Relaxed structures: Aea2 Si2CN4(100) on P-4m2 InGaAs2(100) [zincblende (110)]

3 cells of Si2CN4(100) on 4 of InGaAs2(100), with [01-1] along [011]; the film is strained by −0.2% and −2.9% in the plane and +1.5% along its normal. The learned potential PET-MAD placed the film on the substrate, for up to three pairs of terminations. DFT then relaxed up to 6 Å on each side of the interface, with the rest of the substrate held and the rest of the film rigid, and the same atoms of each slab alone.

The interface (48 As, 21 C, 24 Ga, 24 In, 84 N and 42 Si atoms), relaxed in r2SCAN+rVV10:
243
Lattice="4.1287 5.929 0 -12.3861 5.929 0 0 0 56" pbc="T T F"
As -6.199 4.101 6.892
As -2.07 4.101 6.892
As 2.059 4.101 6.892
As -6.199 10.031 6.892
In -8.263 5.509 7.53
In -4.135 5.509 7.53
In -0.006 5.509 7.53
In -8.263 11.438 7.53
As 0 1.605 9.139
Ga -6.192 2.978 9.092
Ga -2.063 2.978 9.092
Ga 2.066 2.978 9.092
As -8.257 7.534 9.139
As -4.128 7.534 9.139
As 0 7.534 9.139
Ga -6.192 8.907 9.092
As -6.192 4.307 11.208
As -2.064 4.307 11.208
As 2.065 4.307 11.208
In -8.256 5.923 11.231
In -4.128 5.923 11.231
In 0.001 5.923 11.231
As -6.192 10.236 11.208
In -8.256 11.852 11.231
As 0 1.602 13.28
Ga -6.193 2.964 13.28
Ga -2.064 2.965 13.28
Ga 2.064 2.965 13.28
As -8.257 7.531 13.28
As -4.129 7.531 13.28
As 0 7.531 13.28
Ga -6.193 8.893 13.28
In 0 0 15.344
As -6.193 4.327 15.344
As -2.064 4.327 15.344
As 2.064 4.327 15.344
In -8.257 5.929 15.344
In -4.129 5.929 15.344
In 0 5.929 15.344
As -6.193 10.256 15.344
As 0 1.602 17.409
Ga -6.193 2.964 17.409
Ga -2.064 2.965 17.409
Ga 2.064 2.965 17.409
As -8.257 7.531 17.409
As -4.129 7.531 17.409
As 0 7.531 17.409
Ga -6.193 8.893 17.409
In 0 0 19.473
As -6.193 4.327 19.473
As -2.064 4.327 19.473
As 2.064 4.327 19.473
In -8.257 5.929 19.473
In -4.129 5.929 19.473
In 0 5.929 19.473
As -6.193 10.256 19.473
As 0 1.602 21.537
Ga -6.193 2.964 21.537
Ga -2.064 2.965 21.537
Ga 2.064 2.965 21.537
As -8.257 7.531 21.537
As -4.129 7.531 21.537
As 0 7.531 21.537
Ga -6.193 8.893 21.537
In 0 0 23.602
As -6.193 4.327 23.602
As -2.064 4.327 23.602
As 2.064 4.327 23.602
In -8.257 5.929 23.602
In -4.129 5.929 23.602
In 0 5.929 23.602
As -6.193 10.256 23.602
As -0.006 1.623 25.606
Ga -10.293 8.835 25.569
Ga -2.077 2.981 25.661
As -8.199 7.51 25.7
As -0.027 7.554 25.671
Ga -6.158 8.917 25.713
Ga -2.11 8.885 25.673
As -4.155 7.459 25.761
As 2.008 4.457 27.453
In -8.169 11.726 27.514
As -2.036 4.325 27.721
As -6.376 4.215 27.838
In -4.264 5.716 27.762
In -0.025 6.021 27.799
As -6.057 10.302 27.79
In -8.302 6.198 27.998
Ga -10.28 8.723 29.137
Ga -1.553 8.3 29.321
As 0.1 1.543 29.476
Ga -1.914 2.793 29.662
As -8.364 7.838 30.045
As -3.226 6.606 30.075
As 0.367 7.235 30.113
Ga -6.57 9.585 30.132
N -1.545 3.63 31.374
N -10.884 5.231 31.39
Si 0.156 0.343 31.471
N 2.833 5.372 31.468
N -3.788 7.608 31.547
Si -2.648 4.865 31.69
Si -5.328 8.368 31.748
N -4.237 4.289 31.959
C 1.896 4.793 31.98
N 0.949 4.216 32.441
N -6.402 7.18 32.362
C -4.986 3.497 32.485
Si -0.423 3.203 32.62
C -7.514 6.766 32.594
N 0.136 1.545 32.744
Si -9.876 5.205 32.781
N -8.613 6.35 32.876
N -2.155 5.864 32.995
Si -2.818 7.446 32.97
N -1.646 8.679 33.007
N -5.06 9.578 32.966
N -1.136 3.552 34.172
N -10.831 5.526 34.198
Si 0.774 1.111 34.322
N -3.809 7.59 34.347
Si -1.754 5.12 34.507
Si -4.587 9.108 34.543
N -3.126 1.822 34.743
N -8.63 9.669 34.746
N -5.787 5.688 34.781
C -9.566 8.914 34.804
N -10.552 8.235 34.854
C -6.71 4.962 35.036
C 0.211 6.889 35.036
Si -1.629 2.362 35.329
N -7.676 4.285 35.288
N -0.623 6.071 35.333
Si -7.163 10.25 35.338
Si -4.333 6.311 35.358
N -0.48 1.105 35.503
N -3.151 5.08 35.52
N -5.976 9.027 35.535
N -1.899 3.064 36.897
N -4.651 7.017 36.897
N -7.404 10.97 36.897
Si -0.392 0.278 37.03
Si -3.144 4.231 37.03
Si -5.897 8.184 37.03
N -4.719 3.727 37.37
N 2.162 5.703 37.37
N -7.472 7.679 37.37
C -5.49 2.824 37.571
C 1.391 4.8 37.571
C -8.242 6.776 37.571
N 0.578 3.948 37.76
N -9.056 5.924 37.76
N -2.174 7.901 37.76
Si -0.711 2.947 38.141
Si -3.463 6.899 38.141
Si -6.216 10.852 38.141
N -0.034 1.385 38.287
N -2.787 5.338 38.287
N -5.539 9.291 38.287
N -1.408 3.365 39.647
N -11.041 5.341 39.647
N -4.16 7.317 39.647
Si 0.668 0.974 39.793
Si -2.084 4.927 39.793
Si -4.837 8.879 39.793
N -7.677 3.954 40.172
N -0.796 5.931 40.172
N -10.43 7.907 40.172
C -6.864 4.804 40.364
C 0.018 6.781 40.364
C -9.616 8.757 40.364
N -3.335 1.75 40.565
N -6.087 5.702 40.565
N -8.839 9.655 40.565
Si -1.761 2.255 40.905
Si -4.513 6.208 40.905
Si -7.266 10.161 40.905
N -0.518 1.086 41.037
N -3.27 5.038 41.037
N -6.023 8.991 41.037
N -1.899 3.064 42.426
N -4.651 7.017 42.426
N -7.404 10.97 42.426
Si -0.392 0.278 42.559
Si -3.144 4.231 42.559
Si -5.897 8.184 42.559
N -4.719 3.727 42.9
N 2.162 5.703 42.9
N -7.472 7.679 42.9
C -5.49 2.824 43.1
C 1.391 4.8 43.1
C -8.242 6.776 43.1
N 0.578 3.948 43.289
N -9.056 5.924 43.289
N -2.174 7.901 43.289
Si -0.711 2.947 43.67
Si -3.463 6.899 43.67
Si -6.216 10.852 43.67
N -0.034 1.385 43.817
N -2.787 5.338 43.817
N -5.539 9.291 43.817
N -1.435 3.361 45.166
N -11.069 5.337 45.166
N -4.187 7.313 45.166
Si -2.037 4.962 45.313
Si -11.671 6.939 45.313
Si -4.79 8.915 45.313
N -7.649 4.089 45.603
N -0.768 6.065 45.603
N -10.402 8.042 45.603
C -6.792 4.805 46.041
C 0.09 6.781 46.041
C -9.544 8.758 46.041
N -3.215 1.612 46.496
Si -1.666 2.301 46.513
N -5.968 5.564 46.496
Si -4.418 6.253 46.513
N -8.72 9.517 46.496
Si -7.171 10.206 46.513
N -0.426 1.116 46.595
N -3.179 5.069 46.595
N -5.931 9.021 46.595
N -1.498 3.335 47.909
N -4.251 7.288 47.909
N -7.003 11.24 47.909
Si 0.089 0.621 48.211
Si -2.664 4.574 48.211
Si -5.416 8.527 48.211
Si 0.008 3.272 48.682
Si -9.625 5.248 48.682
Si -2.744 7.224 48.682
N 0.71 4.771 48.815
N -8.924 6.747 48.815
N -2.043 8.723 48.815
C -5.048 3.265 48.881
C 1.833 5.242 48.881
C -7.8 7.218 48.881
N -4 3.817 48.969
N 2.881 5.793 48.969
N -6.752 7.77 48.969
N 0.681 1.884 49.112
N -2.072 5.837 49.112
N -4.824 9.79 49.112

The strained slab of Aea2 Si2CN4(100) alone (21 C, 84 N and 42 Si atoms), relaxed in r2SCAN+rVV10:
147
Lattice="4.1287 5.929 0 -12.3861 5.929 0 0 0 30.72" pbc="T T F"
N -2.542 2.619 6.587
N -5.293 6.572 6.586
N -8.045 10.525 6.587
N -5.269 3.545 6.752
N 0.009 3.717 6.768
C 0.827 4.583 6.778
N 1.613 5.52 6.755
N -9.623 5.693 6.769
C -8.805 6.56 6.776
N -8.02 7.497 6.752
N -2.742 7.67 6.769
C -1.925 8.537 6.776
Si -3.637 3.719 6.975
Si 3.245 5.695 6.976
Si -6.388 7.672 6.975
Si -1.171 2.723 7.515
Si -3.922 6.676 7.515
Si -6.674 10.629 7.515
N -0.445 1.177 7.807
N -3.197 5.13 7.806
N -5.949 9.083 7.806
N -1.465 3.367 9.129
N -11.098 5.344 9.129
N -4.217 7.32 9.129
Si 0.587 0.979 9.202
N -7.871 4.174 9.192
Si -2.166 4.932 9.202
N -0.99 6.151 9.191
N -10.624 8.128 9.192
Si -4.918 8.884 9.202
C -6.94 4.795 9.649
C -0.059 6.771 9.649
C -9.692 8.748 9.649
N -6.04 5.468 10.079
N 0.841 7.444 10.079
N -8.793 9.421 10.079
Si -1.783 2.247 10.396
Si -4.535 6.2 10.396
Si -7.288 10.153 10.396
N -0.486 1.125 10.546
N -3.239 5.078 10.546
N -5.991 9.031 10.546
N -1.906 3.064 11.911
N -4.659 7.017 11.911
N -7.411 10.97 11.911
Si -0.4 0.278 12.044
Si -3.152 4.231 12.044
Si -5.904 8.184 12.044
N -4.727 3.727 12.385
N 2.154 5.703 12.385
N -7.479 7.679 12.385
C -5.497 2.824 12.585
C 1.384 4.8 12.585
C -8.25 6.776 12.585
N 0.57 3.948 12.774
N -9.063 5.924 12.774
N -2.182 7.901 12.774
Si -0.718 2.947 13.155
Si -3.471 6.899 13.155
Si -6.223 10.852 13.155
N -0.042 1.385 13.302
N -2.795 5.338 13.302
N -5.547 9.291 13.302
N -1.415 3.365 14.662
N -11.049 5.341 14.662
N -4.168 7.317 14.662
Si 0.661 0.974 14.807
Si -2.092 4.927 14.807
Si -4.844 8.879 14.807
N -7.685 3.954 15.187
N -0.804 5.931 15.187
N -10.438 7.907 15.187
C -6.871 4.804 15.379
C 0.01 6.781 15.379
C -9.624 8.757 15.379
N -3.342 1.75 15.58
N -6.095 5.702 15.58
N -8.847 9.655 15.58
Si -1.769 2.255 15.919
Si -4.521 6.208 15.919
Si -7.274 10.161 15.919
N -0.526 1.086 16.051
N -3.278 5.038 16.051
N -6.03 8.991 16.051
N -1.906 3.064 17.441
N -4.659 7.017 17.441
N -7.411 10.97 17.441
Si -0.4 0.278 17.573
Si -3.152 4.231 17.573
Si -5.904 8.184 17.573
N -4.727 3.727 17.914
N 2.154 5.703 17.914
N -7.479 7.679 17.914
C -5.497 2.824 18.114
C 1.384 4.8 18.114
C -8.25 6.776 18.114
N 0.57 3.948 18.303
N -9.063 5.924 18.303
N -2.182 7.901 18.303
Si -0.718 2.947 18.684
Si -3.471 6.899 18.684
Si -6.223 10.852 18.684
N -0.042 1.385 18.831
N -2.795 5.338 18.831
N -5.547 9.291 18.831
N -1.443 3.36 20.18
N -11.076 5.337 20.18
N -4.195 7.313 20.18
Si -2.045 4.962 20.327
Si -11.679 6.938 20.327
Si -4.798 8.915 20.327
N -7.657 4.089 20.617
N -0.776 6.065 20.617
N -10.41 8.042 20.617
C -6.799 4.805 21.056
C 0.082 6.781 21.056
C -9.552 8.758 21.056
N -3.223 1.612 21.511
Si -1.674 2.301 21.528
N -5.976 5.564 21.511
Si -4.426 6.253 21.528
N -8.728 9.517 21.511
Si -7.178 10.206 21.528
N -0.434 1.116 21.61
N -3.186 5.069 21.61
N -5.939 9.021 21.61
N -1.506 3.335 22.923
N -4.258 7.288 22.923
N -7.011 11.24 22.923
Si 0.081 0.621 23.226
Si -2.671 4.574 23.226
Si -5.424 8.527 23.226
Si 0 3.272 23.697
Si -9.633 5.248 23.697
Si -2.752 7.224 23.697
N 0.702 4.771 23.829
N -8.932 6.747 23.829
N -2.05 8.723 23.829
C -5.056 3.265 23.895
C 1.826 5.242 23.895
C -7.808 7.218 23.895
N -4.008 3.817 23.983
N 2.873 5.793 23.983
N -6.76 7.77 23.983
N 0.673 1.884 24.126
N -2.08 5.837 24.126
N -4.832 9.79 24.126

The interface (48 As, 21 C, 24 Ga, 24 In, 84 N and 42 Si atoms), relaxed in r2SCAN+rVV10:
243
Lattice="4.1287 5.929 0 -12.3861 5.929 0 0 0 56" pbc="T T F"
As -0.004 1.472 6.715
As -8.261 7.401 6.715
As -4.133 7.401 6.715
As -0.004 7.401 6.715
Ga -2.068 2.571 7.483
Ga -10.325 8.5 7.483
Ga -6.197 8.5 7.483
Ga -2.068 8.5 7.483
In 0.001 0.029 8.95
In -8.256 5.958 8.95
In -4.128 5.958 8.95
In 0.001 5.958 8.95
As -6.194 4.345 9.144
As -2.065 4.346 9.144
As 2.063 4.345 9.144
As -6.194 10.274 9.144
As 0.002 1.565 11.12
As -8.255 7.494 11.12
As -4.127 7.494 11.12
As 0.002 7.494 11.12
Ga -2.063 2.944 11.186
Ga -10.32 8.873 11.186
Ga -6.191 8.873 11.186
Ga -2.063 8.873 11.186
In 0 0 13.221
As -6.193 4.327 13.221
As -2.064 4.327 13.221
As 2.064 4.327 13.221
In -8.257 5.929 13.221
In -4.129 5.929 13.221
In 0 5.929 13.221
As -6.193 10.256 13.221
As 0 1.602 15.286
Ga -6.193 2.964 15.286
Ga -2.064 2.965 15.286
Ga 2.064 2.965 15.286
As -8.257 7.531 15.286
As -4.129 7.531 15.286
As 0 7.531 15.286
Ga -6.193 8.893 15.286
In 0 0 17.35
As -6.193 4.327 17.35
As -2.064 4.327 17.35
As 2.064 4.327 17.35
In -8.257 5.929 17.35
In -4.129 5.929 17.35
In 0 5.929 17.35
As -6.193 10.256 17.35
As 0 1.602 19.414
Ga -6.193 2.964 19.414
Ga -2.064 2.965 19.414
Ga 2.064 2.965 19.414
As -8.257 7.531 19.414
As -4.129 7.531 19.414
As 0 7.531 19.414
Ga -6.193 8.893 19.414
In 0 0 21.479
As -6.193 4.327 21.479
As -2.064 4.327 21.479
As 2.064 4.327 21.479
In -8.257 5.929 21.479
In -4.129 5.929 21.479
In 0 5.929 21.479
As -6.193 10.256 21.479
As 0 1.602 23.543
Ga -6.193 2.964 23.543
Ga -2.064 2.965 23.543
Ga 2.064 2.965 23.543
As -8.257 7.531 23.543
As -4.129 7.531 23.543
As 0 7.531 23.543
Ga -6.193 8.893 23.543
As -6.261 10.327 25.53
As -6.159 4.346 25.576
As -2.009 4.274 25.649
As 2.044 4.319 25.622
In -8.26 5.906 25.572
In -4.054 5.883 25.569
In 0.009 5.964 25.647
In -0.076 0.083 25.689
Ga -6.158 8.812 27.423
As -4.055 7.622 27.487
As -8.301 7.577 27.598
Ga 1.996 3.012 27.727
Ga -6.156 3.127 27.72
Ga -2.062 2.961 27.774
As -0.002 7.573 27.77
As -0.009 1.531 27.899
In -8.112 5.664 29.287
In 0.169 5.627 29.507
As -6.006 9.991 29.528
As -2.278 4.726 29.581
In -4.445 6.228 29.602
In -8.175 11.408 29.749
As -6.11 4.26 29.877
As 2.085 3.988 29.964
N -4.501 7.444 31.411
N -7.287 7.808 31.403
Si -5.764 8.597 31.478
N -11.623 6.157 31.671
Si -2.508 3.945 31.78
N -1.002 3.05 31.93
C -8.12 7.105 31.948
N -3.824 2.889 31.981
C -4.967 2.521 32.204
Si -0.21 1.474 32.317
N -8.957 6.367 32.382
N -1.958 8.061 32.393
Si -3.374 7.098 32.642
Si -10.402 5.502 32.728
N 0.625 5.206 32.805
N -2.708 5.437 32.843
N -5.735 9.717 32.813
C 1.648 5.858 32.908
N 2.596 6.569 33.002
Si -0.064 3.731 33.215
N 0.84 2.317 33.422
N -4.16 7.598 34.158
Si -4.851 9.205 34.274
N -10.821 5.817 34.385
N -1.116 3.936 34.542
N -7.699 4.356 34.462
Si -2.034 5.372 34.48
C -6.866 5.121 34.861
N -1.048 6.707 34.862
Si -11.287 7.402 34.859
C -0.013 7.314 34.982
N -8.638 9.929 35.039
N -3.146 2.054 35.093
N -6.059 5.929 35.248
C -9.351 9.036 35.433
Si -4.506 6.547 35.52
Si -7.124 10.54 35.521
Si -1.627 2.643 35.556
N -0.391 1.468 35.733
N -3.264 5.368 35.676
N -5.916 9.322 35.655
N -10.112 8.175 35.814
N -1.862 3.387 37.074
N -4.614 7.34 37.074
N -7.367 11.292 37.074
Si -0.355 0.601 37.206
Si -3.108 4.554 37.206
Si -5.86 8.506 37.206
N -4.682 4.049 37.547
N 2.199 6.026 37.547
N -7.435 8.002 37.547
C -5.453 3.146 37.748
C 1.428 5.122 37.748
C -8.205 7.099 37.748
N 0.615 4.27 37.937
N -9.019 6.247 37.937
N -2.138 8.223 37.937
Si -0.674 3.269 38.317
Si -10.307 5.246 38.317
Si -3.426 7.222 38.317
N 0.002 1.708 38.464
N -2.75 5.66 38.464
N -5.503 9.613 38.464
N -1.371 3.687 39.824
N -11.005 5.663 39.824
N -4.123 7.64 39.824
Si 0.705 1.296 39.969
Si -2.047 5.249 39.969
Si -4.8 9.202 39.969
N -7.641 4.277 40.349
N -0.759 6.253 40.349
N -10.393 8.23 40.349
C -6.827 5.127 40.541
C 0.054 7.103 40.541
C -9.579 9.08 40.541
N -3.298 2.072 40.742
N -6.05 6.025 40.742
N -8.803 9.978 40.742
Si -1.724 2.578 41.082
Si -4.476 6.531 41.082
Si -7.229 10.483 41.082
N -0.481 1.408 41.214
N -3.233 5.361 41.214
N -5.986 9.314 41.214
N -1.862 3.387 42.603
N -4.614 7.34 42.603
N -7.367 11.292 42.603
Si -0.355 0.601 42.736
Si -3.108 4.554 42.736
Si -5.86 8.506 42.736
N -4.682 4.049 43.076
N 2.199 6.026 43.076
N -7.435 8.002 43.076
C -5.453 3.146 43.277
C 1.428 5.122 43.277
C -8.205 7.099 43.277
N 0.615 4.27 43.466
N -9.019 6.247 43.466
N -2.138 8.223 43.466
Si -0.674 3.269 43.847
Si -10.307 5.246 43.847
Si -3.426 7.222 43.847
N 0.002 1.708 43.993
N -2.75 5.66 43.993
N -5.503 9.613 43.993
N -1.398 3.683 45.343
N -11.032 5.659 45.343
N -4.151 7.636 45.343
Si 0.752 1.332 45.49
Si -2.001 5.285 45.49
Si -4.753 9.237 45.49
N -7.613 4.412 45.78
N -0.732 6.388 45.78
N -10.365 8.364 45.78
C -6.755 5.128 46.218
C 0.126 7.104 46.218
C -9.507 9.08 46.218
N -3.179 1.934 46.673
Si -1.629 2.623 46.69
N -5.931 5.887 46.673
Si -4.382 6.576 46.69
N -8.684 9.84 46.673
Si -7.134 10.528 46.69
N -0.389 1.439 46.772
N -3.142 5.391 46.772
N -5.894 9.344 46.772
N -1.461 3.657 48.086
N -11.095 5.634 48.086
N -4.214 7.61 48.086
Si 0.126 0.944 48.388
Si -2.627 4.896 48.388
Si -5.379 8.849 48.388
Si 0.045 3.594 48.859
Si -9.589 5.571 48.859
Si -2.707 7.547 48.859
N -6.135 3.117 48.992
N 0.747 5.093 48.992
N -8.887 7.069 48.992
C -5.011 3.588 49.058
N -3.963 4.139 49.146
C 1.87 5.564 49.058
N 2.918 6.116 49.146
C -7.764 7.541 49.058
N -6.716 8.092 49.146
N 0.717 2.207 49.288
N -2.035 6.159 49.288
N -4.787 10.112 49.288
